Relaxed structures from a DFT study of these cases:
- a 2-atom Co cluster on bare β-Mo2N(001)
- a single Co adatom on bare β-Mo2N(001)
- a 3-atom Co cluster on bare β-Mo2N(001)
- a 4-atom Co cluster on bare β-Mo2N(001)
- a 5-atom Co cluster on bare β-Mo2N(001)
- a 6-atom Co cluster on bare β-Mo2N(001)

They can include metastable forms and reference structures, such as a clean host or a free molecule. Learned potentials proposed many of the starting structures, and made any amorphous part.

A slab (Co6Mo64N32, net moment 7.1 μB), relaxed in PBEsol with the first 48 atoms held:
102
Lattice="12.0144 0 0 0 12.0144 0 0 0 24.9" pbc="T T F"
Mo 3.004 0 2
Mo 9.011 0 2
Mo 0 3.004 2
Mo 6.007 3.004 2
Mo 3.004 6.007 2
Mo 9.011 6.007 2
Mo 0 9.011 2
Mo 6.007 9.011 2
N 4.505 1.502 2.11
N 10.513 1.502 2.11
N 1.502 4.505 2.11
N 7.509 4.505 2.11
N 4.505 7.509 2.11
N 10.513 7.509 2.11
N 1.502 10.513 2.11
N 7.509 10.513 2.11
Mo 0 0 2.221
Mo 6.007 0 2.221
Mo 3.004 3.004 2.221
Mo 9.011 3.004 2.221
Mo 0 6.007 2.221
Mo 6.007 6.007 2.221
Mo 3.004 9.011 2.221
Mo 9.011 9.011 2.221
Mo 1.502 1.502 3.975
Mo 7.509 1.502 3.975
Mo 4.505 4.505 3.975
Mo 10.513 4.505 3.975
Mo 1.502 7.509 3.975
Mo 7.509 7.509 3.975
Mo 4.505 10.513 3.975
Mo 10.513 10.513 3.975
N 3.004 0 4.085
N 9.011 0 4.085
N 0 3.004 4.085
N 6.007 3.004 4.085
N 3.004 6.007 4.085
N 9.011 6.007 4.085
N 0 9.011 4.085
N 6.007 9.011 4.085
Mo 4.505 1.502 4.196
Mo 10.513 1.502 4.196
Mo 1.502 4.505 4.196
Mo 7.509 4.505 4.196
Mo 4.505 7.509 4.196
Mo 10.513 7.509 4.196
Mo 1.502 10.513 4.196
Mo 7.509 10.513 4.196
N 1.522 1.504 6.05
N 7.52 1.487 6.036
N 1.483 7.521 6.045
N 10.524 10.508 6.039
Mo 3.053 3.024 6.109
Mo 8.997 3.02 6.146
N 4.521 4.508 6.075
N 10.501 4.504 6.066
Mo 11.969 6.032 6.146
N 7.509 7.499 6.051
Mo 3.019 9.006 6.139
Mo 9.016 8.999 6.131
N 4.51 10.496 6.056
Mo 6.066 11.951 6.087
Mo 0.015 0.005 6.171
Mo 6.015 5.979 6.162
Mo 8.998 6.021 6.25
Mo 2.988 6.069 6.223
Mo 6.01 8.993 6.237
Mo 11.966 8.98 6.241
Mo 2.952 11.965 6.249
Mo 8.998 11.954 6.226
Mo 6.052 3.026 6.29
Mo 11.983 3.003 6.25
Mo 10.473 7.508 7.941
Mo 7.511 10.472 7.929
Mo 4.654 1.288 8.042
Mo 7.591 1.504 8.033
Mo 10.506 1.488 8.021
Mo 7.51 4.508 8.033
Mo 1.381 4.624 7.987
Mo 1.486 7.542 8.018
Mo 4.489 7.535 7.95
Mo 7.478 7.523 8.019
Mo 10.396 10.411 8.014
Mo 1.507 10.533 8.037
Mo 1.66 1.762 8.077
Mo 10.531 4.477 8.064
Mo 4.502 4.757 8.077
Mo 4.41 10.51 8.052
N 2.936 3.367 8.179
N 11.828 11.818 8.233
N 6.109 11.889 8.223
N 9.011 3.024 8.275
N 6.043 6.114 8.342
N 11.929 6.117 8.308
N 8.954 8.948 8.339
N 2.995 8.971 8.303
Co 5.886 3.024 9.079
Co 2.861 0.177 9.434
Co 0.039 2.836 9.4
Co 3.634 2.617 9.647
Co 0.501 0.458 9.763
Co 1.738 1.984 10.758

A slab (Co6Mo64N32, net moment 6.8 μB), relaxed in PBEsol with the first 48 atoms held:
102
Lattice="12.0144 0 0 0 12.0144 0 0 0 24.9" pbc="T T F"
Mo 3.004 0 2
Mo 9.011 0 2
Mo 0 3.004 2
Mo 6.007 3.004 2
Mo 3.004 6.007 2
Mo 9.011 6.007 2
Mo 0 9.011 2
Mo 6.007 9.011 2
N 4.505 1.502 2.11
N 10.513 1.502 2.11
N 1.502 4.505 2.11
N 7.509 4.505 2.11
N 4.505 7.509 2.11
N 10.513 7.509 2.11
N 1.502 10.513 2.11
N 7.509 10.513 2.11
Mo 0 0 2.221
Mo 6.007 0 2.221
Mo 3.004 3.004 2.221
Mo 9.011 3.004 2.221
Mo 0 6.007 2.221
Mo 6.007 6.007 2.221
Mo 3.004 9.011 2.221
Mo 9.011 9.011 2.221
Mo 1.502 1.502 3.975
Mo 7.509 1.502 3.975
Mo 4.505 4.505 3.975
Mo 10.513 4.505 3.975
Mo 1.502 7.509 3.975
Mo 7.509 7.509 3.975
Mo 4.505 10.513 3.975
Mo 10.513 10.513 3.975
N 3.004 0 4.085
N 9.011 0 4.085
N 0 3.004 4.085
N 6.007 3.004 4.085
N 3.004 6.007 4.085
N 9.011 6.007 4.085
N 0 9.011 4.085
N 6.007 9.011 4.085
Mo 4.505 1.502 4.196
Mo 10.513 1.502 4.196
Mo 1.502 4.505 4.196
Mo 7.509 4.505 4.196
Mo 4.505 7.509 4.196
Mo 10.513 7.509 4.196
Mo 1.502 10.513 4.196
Mo 7.509 10.513 4.196
N 7.521 1.492 6.038
Mo 3.061 2.96 5.978
N 7.504 7.527 6.048
N 4.501 10.5 6.046
N 1.496 1.481 6.052
N 4.518 4.496 6.091
N 10.516 4.506 6.07
Mo 6.028 6.028 6.128
N 1.483 7.505 6.076
Mo 8.976 9.056 6.12
N 10.508 10.522 6.051
Mo 6.031 12.004 6.125
Mo 12.007 0.012 6.169
Mo 11.955 2.947 6.244
Mo 9.018 3.006 6.156
Mo -0.001 6.004 6.174
Mo 3.01 6.043 6.247
Mo 9.003 6.04 6.24
Mo 2.985 8.998 6.161
Mo 6.018 9.046 6.237
Mo 2.956 11.954 6.226
Mo 8.999 11.998 6.244
Mo 6.029 2.99 6.294
Mo 12 9.029 6.257
Mo 10.407 7.616 7.907
Mo 1.484 10.491 7.946
Mo 7.48 10.523 7.935
Mo 4.46 1.363 7.981
Mo 7.496 1.503 8.041
Mo 10.509 1.542 8.024
N 2.949 2.753 8.014
Mo 1.606 4.297 7.992
Mo 7.563 4.531 8.023
Mo 4.445 7.556 8.023
Mo 7.539 7.594 8.014
Mo 4.493 10.524 8.013
Mo 10.478 10.517 8.016
Mo 1.351 1.393 8.061
Mo 10.476 4.498 8.079
Mo 4.675 4.845 8.115
Mo 1.55 7.519 8.095
N 11.773 6.267 8.243
N 8.988 2.993 8.285
N 6.131 6.186 8.301
N 2.99 9.077 8.323
N 11.937 11.921 8.338
N 6.036 11.954 8.29
N 8.96 9.108 8.354
Co 5.84 3.014 9.018
Co 0.055 3.145 9.408
Co 2.85 5.814 9.44
Co 3.58 3.376 9.592
Co 0.48 5.52 9.707
Co 1.73 3.999 10.727

A slab (Co6Mo64N32, net moment 7.1 μB), relaxed in PBEsol with the first 48 atoms held:
102
Lattice="12.0144 0 0 0 12.0144 0 0 0 24.9" pbc="T T F"
Mo 3.004 0 2
Mo 9.011 0 2
Mo 0 3.004 2
Mo 6.007 3.004 2
Mo 3.004 6.007 2
Mo 9.011 6.007 2
Mo 0 9.011 2
Mo 6.007 9.011 2
N 4.505 1.502 2.11
N 10.513 1.502 2.11
N 1.502 4.505 2.11
N 7.509 4.505 2.11
N 4.505 7.509 2.11
N 10.513 7.509 2.11
N 1.502 10.513 2.11
N 7.509 10.513 2.11
Mo 0 0 2.221
Mo 6.007 0 2.221
Mo 3.004 3.004 2.221
Mo 9.011 3.004 2.221
Mo 0 6.007 2.221
Mo 6.007 6.007 2.221
Mo 3.004 9.011 2.221
Mo 9.011 9.011 2.221
Mo 1.502 1.502 3.975
Mo 7.509 1.502 3.975
Mo 4.505 4.505 3.975
Mo 10.513 4.505 3.975
Mo 1.502 7.509 3.975
Mo 7.509 7.509 3.975
Mo 4.505 10.513 3.975
Mo 10.513 10.513 3.975
N 3.004 0 4.085
N 9.011 0 4.085
N 0 3.004 4.085
N 6.007 3.004 4.085
N 3.004 6.007 4.085
N 9.011 6.007 4.085
N 0 9.011 4.085
N 6.007 9.011 4.085
Mo 4.505 1.502 4.196
Mo 10.513 1.502 4.196
Mo 1.502 4.505 4.196
Mo 7.509 4.505 4.196
Mo 4.505 7.509 4.196
Mo 10.513 7.509 4.196
Mo 1.502 10.513 4.196
Mo 7.509 10.513 4.196
N 10.515 4.507 6.045
N 10.499 10.519 6.047
N 1.51 1.489 6.062
N 7.531 1.502 6.052
Mo 3.048 2.96 6.126
N 4.511 4.498 6.054
Mo 5.996 6.018 6.146
Mo 12.009 6.088 6.058
N 1.51 7.53 6.058
N 7.501 7.507 6.055
Mo 8.987 9.02 6.142
N 4.511 10.507 6.05
Mo 0.021 12.005 6.148
Mo 6.018 11.988 6.123
Mo 5.991 2.94 6.24
Mo 11.936 2.91 6.231
Mo 3.086 6.081 6.242
Mo 3.002 9.008 6.156
Mo 6.002 9.018 6.246
Mo 0.006 9.064 6.242
Mo 8.966 11.975 6.248
Mo 9.014 3.009 6.266
Mo 8.985 5.997 6.28
Mo 2.996 11.983 6.256
Mo 1.542 4.481 7.768
Mo 4.512 1.448 7.933
Mo 7.491 10.486 7.939
Mo 7.409 1.393 8.024
Mo 10.518 1.509 8.05
Mo 7.442 4.455 8.045
Mo 4.487 7.479 8.028
Mo 7.54 7.491 8.05
Mo 10.484 7.589 7.999
Mo 1.489 10.519 7.955
Mo 4.494 10.504 8.018
Mo 10.505 10.531 8.018
Mo 1.441 1.496 8.069
Mo 4.564 4.503 8.059
Mo 10.76 4.701 8.055
Mo 1.583 7.607 8.066
N 0.053 6.232 8.245
N 3.116 2.88 8.305
N 6.017 6.034 8.277
N 3.036 9.088 8.327
N 8.978 9.077 8.298
N 5.974 11.932 8.329
N 12.009 11.968 8.307
N 8.801 2.8 8.399
Co 9.058 5.841 9.181
Co 2.911 5.897 9.29
Co 0.03 3.124 9.379
Co 9.691 3.563 9.73
Co 2.326 3.668 9.837
Co 0.69 5.398 9.86

A slab (Co6Mo64N32, net moment 7.6 μB), relaxed in PBEsol with the first 48 atoms held:
102
Lattice="12.0144 0 0 0 12.0144 0 0 0 24.9" pbc="T T F"
Mo 3.004 0 2
Mo 9.011 0 2
Mo 0 3.004 2
Mo 6.007 3.004 2
Mo 3.004 6.007 2
Mo 9.011 6.007 2
Mo 0 9.011 2
Mo 6.007 9.011 2
N 4.505 1.502 2.11
N 10.513 1.502 2.11
N 1.502 4.505 2.11
N 7.509 4.505 2.11
N 4.505 7.509 2.11
N 10.513 7.509 2.11
N 1.502 10.513 2.11
N 7.509 10.513 2.11
Mo 0 0 2.221
Mo 6.007 0 2.221
Mo 3.004 3.004 2.221
Mo 9.011 3.004 2.221
Mo 0 6.007 2.221
Mo 6.007 6.007 2.221
Mo 3.004 9.011 2.221
Mo 9.011 9.011 2.221
Mo 1.502 1.502 3.975
Mo 7.509 1.502 3.975
Mo 4.505 4.505 3.975
Mo 10.513 4.505 3.975
Mo 1.502 7.509 3.975
Mo 7.509 7.509 3.975
Mo 4.505 10.513 3.975
Mo 10.513 10.513 3.975
N 3.004 0 4.085
N 9.011 0 4.085
N 0 3.004 4.085
N 6.007 3.004 4.085
N 3.004 6.007 4.085
N 9.011 6.007 4.085
N 0 9.011 4.085
N 6.007 9.011 4.085
Mo 4.505 1.502 4.196
Mo 10.513 1.502 4.196
Mo 1.502 4.505 4.196
Mo 7.509 4.505 4.196
Mo 4.505 7.509 4.196
Mo 10.513 7.509 4.196
Mo 1.502 10.513 4.196
Mo 7.509 10.513 4.196
N 1.517 1.491 6.046
N 1.481 7.531 6.042
N 4.504 10.529 6.048
Mo 0.027 -0.001 6.105
N 7.526 1.487 6.062
Mo 9.088 2.919 6.149
N 4.494 4.502 6.073
N 10.528 4.492 6.052
Mo 0.007 5.988 6.136
Mo 5.962 5.997 6.149
N 7.502 7.509 6.083
Mo 2.965 9.059 6.124
N 10.503 10.486 6.055
Mo 6.022 0.001 6.156
Mo 0.05 3.008 6.244
Mo 3.014 3.004 6.158
Mo 2.937 6.012 6.239
Mo 0.025 9.067 6.249
Mo 9.042 11.991 6.248
Mo 3.008 0.003 6.256
Mo 5.919 2.912 6.256
Mo 9.086 6.103 6.268
Mo 9.005 8.991 6.303
Mo 6.011 9.054 6.252
Mo 7.61 4.385 7.671
Mo 10.582 1.483 7.943
Mo 4.347 7.612 7.91
Mo 1.511 10.542 7.927
Mo 1.512 1.526 8.017
Mo 4.54 1.533 8.04
Mo 1.514 4.525 7.954
Mo 1.469 7.522 8.011
Mo 4.511 10.513 8.021
Mo 7.528 10.477 8.002
Mo 10.588 10.612 8.028
Mo 7.521 1.434 8.069
Mo 4.418 4.496 8.082
Mo 10.565 4.514 8.052
Mo 7.215 7.447 8.103
Mo 10.508 7.529 8.055
N 0.078 0.026 8.313
N 2.945 2.986 8.316
N 0.046 6.013 8.288
N 2.922 9.087 8.327
N 5.995 11.963 8.297
N 9.162 2.84 8.411
N 5.636 6.174 8.355
N 9.196 9.253 8.498
Co 8.936 5.946 9.139
Co 6.115 3.121 9.238
Co 6.578 5.351 9.728
Co 8.577 8.132 9.795
Co 8.329 3.759 9.852
Co 8.084 6.152 11.123

A slab (Co6Mo64N32, net moment 7.8 μB), relaxed in PBEsol with the first 48 atoms held:
102
Lattice="12.0144 0 0 0 12.0144 0 0 0 24.9" pbc="T T F"
Mo 3.004 0 2
Mo 9.011 0 2
Mo 0 3.004 2
Mo 6.007 3.004 2
Mo 3.004 6.007 2
Mo 9.011 6.007 2
Mo 0 9.011 2
Mo 6.007 9.011 2
N 4.505 1.502 2.11
N 10.513 1.502 2.11
N 1.502 4.505 2.11
N 7.509 4.505 2.11
N 4.505 7.509 2.11
N 10.513 7.509 2.11
N 1.502 10.513 2.11
N 7.509 10.513 2.11
Mo 0 0 2.221
Mo 6.007 0 2.221
Mo 3.004 3.004 2.221
Mo 9.011 3.004 2.221
Mo 0 6.007 2.221
Mo 6.007 6.007 2.221
Mo 3.004 9.011 2.221
Mo 9.011 9.011 2.221
Mo 1.502 1.502 3.975
Mo 7.509 1.502 3.975
Mo 4.505 4.505 3.975
Mo 10.513 4.505 3.975
Mo 1.502 7.509 3.975
Mo 7.509 7.509 3.975
Mo 4.505 10.513 3.975
Mo 10.513 10.513 3.975
N 3.004 0 4.085
N 9.011 0 4.085
N 0 3.004 4.085
N 6.007 3.004 4.085
N 3.004 6.007 4.085
N 9.011 6.007 4.085
N 0 9.011 4.085
N 6.007 9.011 4.085
Mo 4.505 1.502 4.196
Mo 10.513 1.502 4.196
Mo 1.502 4.505 4.196
Mo 7.509 4.505 4.196
Mo 4.505 7.509 4.196
Mo 10.513 7.509 4.196
Mo 1.502 10.513 4.196
Mo 7.509 10.513 4.196
N 1.515 1.491 6.045
N 1.488 7.52 6.045
N 4.495 10.526 6.045
N 10.524 10.499 6.045
N 7.52 1.495 6.071
N 4.499 4.516 6.071
N 10.519 4.495 6.07
N 7.498 7.516 6.07
Mo 2.971 9.043 6.13
Mo 0.033 11.982 6.13
Mo 6.017 0.004 6.157
Mo 0.046 3.001 6.25
Mo 3.008 3.013 6.157
Mo 9.064 2.95 6.184
Mo 2.958 6.011 6.25
Mo 12.01 5.997 6.157
Mo 5.954 6.061 6.183
Mo 9.001 9.006 6.157
Mo 6.004 9.057 6.249
Mo 9.014 11.969 6.25
Mo 5.922 2.918 6.252
Mo 9.096 6.093 6.252
Mo 0.017 9.028 6.253
Mo 2.987 11.997 6.253
Mo 7.508 4.506 7.626
Mo 10.609 1.406 7.939
Mo 4.409 7.605 7.939
Mo 1.502 10.513 7.936
Mo 1.501 1.503 8.017
Mo 4.543 1.54 8.044
Mo 1.502 4.506 7.96
Mo 1.503 7.509 8.017
Mo 10.475 7.471 8.044
Mo 4.506 10.512 8.017
Mo 7.509 10.513 7.96
Mo 10.512 10.514 8.017
Mo 7.524 1.472 8.08
Mo 4.475 4.52 8.079
Mo 10.543 4.49 8.08
Mo 7.494 7.539 8.079
N 2.954 2.998 8.293
N 0.05 6.014 8.293
N 2.946 9.069 8.331
N 9.017 9.06 8.293
N 0.058 11.957 8.331
N 6.001 11.965 8.293
N 9.248 2.767 8.382
N 5.771 6.244 8.382
Co 6.081 3.077 9.26
Co 8.938 5.934 9.258
Co 8.395 3.621 9.752
Co 6.624 5.391 9.753
Co 6.713 3.709 11.318
Co 8.307 5.304 11.316

A slab (Co6Mo64N32, net moment 10.6 μB), relaxed in r2SCAN+rVV10 with the first 48 atoms held:
102
Lattice="12.0144 0 0 0 12.0144 0 0 0 24.9" pbc="T T F"
Mo 3.004 0 2
Mo 9.011 0 2
Mo 0 3.004 2
Mo 6.007 3.004 2
Mo 3.004 6.007 2
Mo 9.011 6.007 2
Mo 0 9.011 2
Mo 6.007 9.011 2
N 4.505 1.502 2.11
N 10.513 1.502 2.11
N 1.502 4.505 2.11
N 7.509 4.505 2.11
N 4.505 7.509 2.11
N 10.513 7.509 2.11
N 1.502 10.513 2.11
N 7.509 10.513 2.11
Mo 0 0 2.221
Mo 6.007 0 2.221
Mo 3.004 3.004 2.221
Mo 9.011 3.004 2.221
Mo 0 6.007 2.221
Mo 6.007 6.007 2.221
Mo 3.004 9.011 2.221
Mo 9.011 9.011 2.221
Mo 1.502 1.502 3.975
Mo 7.509 1.502 3.975
Mo 4.505 4.505 3.975
Mo 10.513 4.505 3.975
Mo 1.502 7.509 3.975
Mo 7.509 7.509 3.975
Mo 4.505 10.513 3.975
Mo 10.513 10.513 3.975
N 3.004 0 4.085
N 9.011 0 4.085
N 0 3.004 4.085
N 6.007 3.004 4.085
N 3.004 6.007 4.085
N 9.011 6.007 4.085
N 0 9.011 4.085
N 6.007 9.011 4.085
Mo 4.505 1.502 4.196
Mo 10.513 1.502 4.196
Mo 1.502 4.505 4.196
Mo 7.509 4.505 4.196
Mo 4.505 7.509 4.196
Mo 10.513 7.509 4.196
Mo 1.502 10.513 4.196
Mo 7.509 10.513 4.196
Mo 3.036 2.969 5.912
N 1.496 1.5 6.076
N 7.509 1.5 6.07
N 4.497 4.492 6.087
N 10.508 4.508 6.085
N 1.486 7.503 6.1
N 7.494 7.52 6.067
N 4.499 10.503 6.059
N 10.514 10.524 6.068
Mo 6.035 12.004 6.13
Mo 0.009 0.022 6.2
Mo 9.015 2.998 6.168
Mo 6.004 6.015 6.158
Mo 12.007 6.013 6.157
Mo 2.985 8.994 6.186
Mo 8.978 9.046 6.152
Mo 11.957 2.95 6.277
Mo 6.027 3.02 6.304
Mo 9.011 6.035 6.279
Mo 3.04 6.051 6.275
Mo 6.017 9.046 6.286
Mo 11.999 9.02 6.292
Mo 2.974 11.97 6.268
Mo 8.993 11.991 6.281
N 2.956 2.919 7.941
Mo 10.421 7.594 7.947
Mo 4.494 1.482 8.009
Mo 1.557 4.406 8.013
Mo 7.52 4.503 8.03
Mo 4.444 7.502 8.037
Mo 7.534 7.538 8.047
Mo 1.488 10.495 7.974
Mo 4.474 10.541 8.041
Mo 7.488 10.524 7.966
Mo 10.484 10.511 8.048
Mo 1.414 1.397 8.101
Mo 7.465 1.526 8.082
Mo 10.545 1.556 8.058
Mo 10.522 4.446 8.107
Mo 4.634 4.703 8.116
Mo 1.582 7.491 8.122
N 11.819 6.227 8.246
N 8.992 2.989 8.312
N 6.088 6.12 8.342
N 6.016 11.958 8.301
N 3.004 9.067 8.364
N 8.952 9.084 8.392
N 11.959 11.924 8.394
Co 5.847 2.962 9.485
Co 0.14 3.109 9.629
Co 2.873 5.745 9.675
Co 3.376 3.26 9.764
Co 0.407 5.511 9.865
Co 1.714 4.167 11.088

A slab (Co6Mo64N32, net moment 9.7 μB), relaxed in RPBE with the first 48 atoms held:
102
Lattice="12.0144 0 0 0 12.0144 0 0 0 24.9" pbc="T T F"
Mo 3.004 0 2
Mo 9.011 0 2
Mo 0 3.004 2
Mo 6.007 3.004 2
Mo 3.004 6.007 2
Mo 9.011 6.007 2
Mo 0 9.011 2
Mo 6.007 9.011 2
N 4.505 1.502 2.11
N 10.513 1.502 2.11
N 1.502 4.505 2.11
N 7.509 4.505 2.11
N 4.505 7.509 2.11
N 10.513 7.509 2.11
N 1.502 10.513 2.11
N 7.509 10.513 2.11
Mo 0 0 2.221
Mo 6.007 0 2.221
Mo 3.004 3.004 2.221
Mo 9.011 3.004 2.221
Mo 0 6.007 2.221
Mo 6.007 6.007 2.221
Mo 3.004 9.011 2.221
Mo 9.011 9.011 2.221
Mo 1.502 1.502 3.975
Mo 7.509 1.502 3.975
Mo 4.505 4.505 3.975
Mo 10.513 4.505 3.975
Mo 1.502 7.509 3.975
Mo 7.509 7.509 3.975
Mo 4.505 10.513 3.975
Mo 10.513 10.513 3.975
N 3.004 0 4.085
N 9.011 0 4.085
N 0 3.004 4.085
N 6.007 3.004 4.085
N 3.004 6.007 4.085
N 9.011 6.007 4.085
N 0 9.011 4.085
N 6.007 9.011 4.085
Mo 4.505 1.502 4.196
Mo 10.513 1.502 4.196
Mo 1.502 4.505 4.196
Mo 7.509 4.505 4.196
Mo 4.505 7.509 4.196
Mo 10.513 7.509 4.196
Mo 1.502 10.513 4.196
Mo 7.509 10.513 4.196
Mo 3.03 2.97 5.986
N 1.497 1.496 6.116
N 7.512 1.504 6.134
N 4.502 4.507 6.128
N 10.511 4.51 6.144
N 1.486 7.511 6.143
N 7.502 7.518 6.116
N 4.505 10.506 6.11
N 10.51 10.524 6.118
Mo 6.007 6.011 6.24
Mo 12.007 6.011 6.23
Mo 8.987 9.038 6.221
Mo 6.032 12.007 6.21
Mo 0.006 0.013 6.263
Mo 6.022 3.016 6.319
Mo 9.014 3.005 6.268
Mo 11.954 2.95 6.31
Mo 9.017 6.028 6.339
Mo 3.05 6.074 6.306
Mo 2.989 8.999 6.255
Mo 6.02 9.04 6.337
Mo 12.008 9.028 6.348
Mo 2.977 11.976 6.314
Mo 8.997 12 6.345
N 2.991 2.967 8.039
Mo 4.516 1.508 8.112
Mo 10.558 1.555 8.141
Mo 1.524 4.456 8.086
Mo 7.493 4.479 8.133
Mo 4.444 7.467 8.137
Mo 7.531 7.53 8.12
Mo 10.44 7.576 8.052
Mo 1.494 10.505 8.068
Mo 4.485 10.543 8.113
Mo 7.497 10.525 8.064
Mo 10.491 10.511 8.123
Mo 1.416 1.46 8.173
Mo 7.433 1.544 8.164
Mo 10.534 4.421 8.197
Mo 4.619 4.615 8.203
Mo 1.592 7.503 8.192
N 11.851 6.184 8.357
N 6.018 11.966 8.435
N 8.992 2.98 8.462
N 6.078 6.096 8.45
N 3.018 9.069 8.472
N 8.962 9.073 8.5
N 11.981 11.948 8.487
Co 5.677 2.986 9.72
Co 0.353 3.177 9.848
Co 2.878 5.73 9.782
Co 3.127 3.234 9.941
Co 0.464 5.586 10.022
Co 1.764 4.337 11.404

A slab (Co6Mo64N32, net moment 10.5 μB), relaxed in r2SCAN+rVV10 with the first 48 atoms held:
102
Lattice="12.0144 0 0 0 12.0144 0 0 0 24.9" pbc="T T F"
Mo 3.004 0 2
Mo 9.011 0 2
Mo 0 3.004 2
Mo 6.007 3.004 2
Mo 3.004 6.007 2
Mo 9.011 6.007 2
Mo 0 9.011 2
Mo 6.007 9.011 2
N 4.505 1.502 2.11
N 10.513 1.502 2.11
N 1.502 4.505 2.11
N 7.509 4.505 2.11
N 4.505 7.509 2.11
N 10.513 7.509 2.11
N 1.502 10.513 2.11
N 7.509 10.513 2.11
Mo 0 0 2.221
Mo 6.007 0 2.221
Mo 3.004 3.004 2.221
Mo 9.011 3.004 2.221
Mo 0 6.007 2.221
Mo 6.007 6.007 2.221
Mo 3.004 9.011 2.221
Mo 9.011 9.011 2.221
Mo 1.502 1.502 3.975
Mo 7.509 1.502 3.975
Mo 4.505 4.505 3.975
Mo 10.513 4.505 3.975
Mo 1.502 7.509 3.975
Mo 7.509 7.509 3.975
Mo 4.505 10.513 3.975
Mo 10.513 10.513 3.975
N 3.004 0 4.085
N 9.011 0 4.085
N 0 3.004 4.085
N 6.007 3.004 4.085
N 3.004 6.007 4.085
N 9.011 6.007 4.085
N 0 9.011 4.085
N 6.007 9.011 4.085
Mo 4.505 1.502 4.196
Mo 10.513 1.502 4.196
Mo 1.502 4.505 4.196
Mo 7.509 4.505 4.196
Mo 4.505 7.509 4.196
Mo 10.513 7.509 4.196
Mo 1.502 10.513 4.196
Mo 7.509 10.513 4.196
N 1.514 1.487 6.056
N 7.521 1.499 6.095
N 4.496 4.505 6.087
N 10.51 4.496 6.091
Mo 0.003 5.981 6.143
N 1.484 7.526 6.05
N 7.504 7.514 6.094
Mo 2.968 9.052 6.135
N 4.505 10.523 6.053
N 10.5 10.479 6.06
Mo 0.034 12 6.104
Mo 6.023 0.002 6.155
Mo 9.071 2.94 6.223
Mo 3.008 3.014 6.169
Mo 5.96 6.013 6.174
Mo 5.914 2.902 6.292
Mo 0.06 3.015 6.28
Mo 2.924 5.984 6.275
Mo 9.075 6.098 6.316
Mo 9.003 9.001 6.303
Mo 0.032 9.06 6.276
Mo 6.029 9.059 6.284
Mo 3.005 12.002 6.279
Mo 9.041 11.993 6.272
Mo 7.511 4.475 7.671
Mo 4.365 7.6 7.929
Mo 1.524 10.529 7.94
Mo 10.622 1.445 7.959
Mo 1.536 1.525 8.04
Mo 1.505 4.522 7.981
Mo 1.475 7.508 8.034
Mo 4.522 10.495 8.039
Mo 7.522 10.484 8.021
Mo 10.6 10.597 8.047
Mo 4.564 1.529 8.054
Mo 7.577 1.457 8.113
Mo 4.441 4.496 8.106
Mo 10.521 4.493 8.107
Mo 7.268 7.434 8.12
Mo 10.487 7.493 8.082
N 2.952 2.993 8.348
N 0.033 6.005 8.313
N 6.001 11.96 8.309
N 0.111 0.008 8.353
N 5.663 6.179 8.45
N 2.934 9.066 8.369
N 9.245 2.758 8.51
N 9.191 9.264 8.516
Co 8.921 5.934 9.333
Co 6.065 3.048 9.411
Co 8.351 3.705 9.898
Co 6.595 5.345 9.859
Co 8.693 8.171 9.911
Co 8.065 6.289 11.348

A slab (Co6Mo64N32, net moment 9.4 μB), relaxed in RPBE with the first 48 atoms held:
102
Lattice="12.0144 0 0 0 12.0144 0 0 0 24.9" pbc="T T F"
Mo 3.004 0 2
Mo 9.011 0 2
Mo 0 3.004 2
Mo 6.007 3.004 2
Mo 3.004 6.007 2
Mo 9.011 6.007 2
Mo 0 9.011 2
Mo 6.007 9.011 2
N 4.505 1.502 2.11
N 10.513 1.502 2.11
N 1.502 4.505 2.11
N 7.509 4.505 2.11
N 4.505 7.509 2.11
N 10.513 7.509 2.11
N 1.502 10.513 2.11
N 7.509 10.513 2.11
Mo 0 0 2.221
Mo 6.007 0 2.221
Mo 3.004 3.004 2.221
Mo 9.011 3.004 2.221
Mo 0 6.007 2.221
Mo 6.007 6.007 2.221
Mo 3.004 9.011 2.221
Mo 9.011 9.011 2.221
Mo 1.502 1.502 3.975
Mo 7.509 1.502 3.975
Mo 4.505 4.505 3.975
Mo 10.513 4.505 3.975
Mo 1.502 7.509 3.975
Mo 7.509 7.509 3.975
Mo 4.505 10.513 3.975
Mo 10.513 10.513 3.975
N 3.004 0 4.085
N 9.011 0 4.085
N 0 3.004 4.085
N 6.007 3.004 4.085
N 3.004 6.007 4.085
N 9.011 6.007 4.085
N 0 9.011 4.085
N 6.007 9.011 4.085
Mo 4.505 1.502 4.196
Mo 10.513 1.502 4.196
Mo 1.502 4.505 4.196
Mo 7.509 4.505 4.196
Mo 4.505 7.509 4.196
Mo 10.513 7.509 4.196
Mo 1.502 10.513 4.196
Mo 7.509 10.513 4.196
N 1.512 1.496 6.11
N 7.519 1.502 6.137
N 4.504 4.504 6.135
N 10.508 4.501 6.126
N 1.485 7.522 6.108
N 7.509 7.51 6.143
N 4.508 10.523 6.114
N 10.499 10.489 6.122
Mo 6.024 0.005 6.242
Mo 3.016 3.011 6.244
Mo 5.987 5.999 6.22
Mo 12.01 5.987 6.229
Mo 2.981 9.039 6.219
Mo 0.018 12.008 6.197
Mo 5.939 2.93 6.323
Mo 0.038 3.004 6.333
Mo 9.047 2.966 6.258
Mo 2.958 6.007 6.332
Mo 6.013 9.042 6.346
Mo 0.021 9.053 6.33
Mo 3.002 12.009 6.333
Mo 9.031 11.999 6.336
Mo 9.058 6.068 6.366
Mo 9.012 8.987 6.364
Mo 7.522 4.421 7.926
Mo 4.407 7.565 8.027
Mo 1.516 10.528 8.043
Mo 1.513 1.512 8.117
Mo 4.552 1.543 8.142
Mo 10.564 1.485 8.052
Mo 1.518 4.516 8.065
Mo 1.488 7.52 8.113
Mo 4.503 10.513 8.122
Mo 7.519 10.491 8.11
Mo 10.567 10.588 8.133
Mo 7.501 1.475 8.183
Mo 4.478 4.476 8.185
Mo 10.547 4.526 8.173
Mo 7.33 7.46 8.214
Mo 10.486 7.521 8.17
N 0.052 6.016 8.432
N 5.991 11.968 8.443
N 0.064 0.016 8.466
N 2.951 2.988 8.459
N 5.782 6.116 8.501
N 2.959 9.055 8.478
N 9.128 2.873 8.56
N 9.14 9.232 8.66
Co 8.974 5.932 9.492
Co 6.077 3.09 9.669
Co 6.605 5.386 10.086
Co 8.65 8.141 10.099
Co 8.339 3.728 10.159
Co 8.206 6.04 11.563
